Computed properties of Ba2SrCaP2O (Cmcm)

Ba2SrCaP2O was derived from Ba2Sr2P2O (I4/mmm; itself a constructed crystal) by replacing 50% of the Sr by Ca in an ordered pattern, then rearranging the Ca and Sr atoms into a pattern of space group Cmcm.

How was it computed?
The geometry is from HSE06 (VASP, 520 eV cutoff) under symmetry constraints. Values from r2SCAN (VASP) and the machine-learned potential SevenNet-0 follow a separate relaxation.

Computing times, on virtual CPUs of a shared AMD EPYC server
Method | k-points | One run
HSE06 (VASP) | 3×3×3 | 14 min on 16 CPUs
r2SCAN (VASP) | 4×4×4 | 3.3 min on 6 CPUs
MS-PBEl (VASP) | 4×4×4 | 2.2 min on 12 CPUs
TPSS (VASP) | 4×4×4 | 11 min on 2 CPUs
B1WC (VASP) | 2×2×2 | 4.9 min on 8 CPUs
SevenNet-0 | n/a | under 1 s on 1 CPU
One run is the wall time to compute the 14-atom cell from scratch, at fixed geometry with those k-points, plus any analysis of its bands, orbitals and charges, which differs between methods. Semilocal runs correct the energies, forces and stresses of HSE06 (VASP) for a coarse k-mesh, and a single run's time leaves them out.

The formation energy's elemental references include orthorhombic P. The HSE06 k-mesh is coarse, which can put its gap about 0.05 eV off.

What does the calculation predict?
Band gap (eV): HSE06 gives 1.24, r2SCAN gives 0.89
Formation energy (eV/atom): HSE06 gives −1.723, r2SCAN gives −1.854, SevenNet-0 gives −1.635
Volume per atom (Å³): HSE06 gives 27.03, r2SCAN gives 27.17, SevenNet-0 gives 27.32
Bulk modulus (GPa): SevenNet-0 gives 48
Harmonic-mean electron mass (m_e): r2SCAN gives 0.266
Harmonic-mean hole mass (m_e): r2SCAN gives 0.35

In HSE06 the gap is direct in this ordered cell. PBEsol in the program VASP disagrees on the band gap, giving 0.44 eV.

What is known of its stability?
At 0 K, SevenNet-0 finds no imaginary vibration in a supercell of 56 atoms.

Where are the atoms?
Orthorhombic, Cmcm (No. 63), with a = 16.709 Å, b = 6.742 Å, c = 6.718 Å
O 4c (0, 0.734, 1/4)
P 8g (0.1280, 0.255, 1/4)
Ca 4b (0, 1/2, 0)
Sr 4a (0, 0, 0)
Ba 8g (0.3281, 0.239, 1/4)

Ba has 1 O at 2.87 and 5 P at 3.35 to 3.55 Å; Sr has 2 O at 2.46 and 4 P at 3.22 Å; Ca has 2 O at 2.30 and 4 P at 3.18 Å.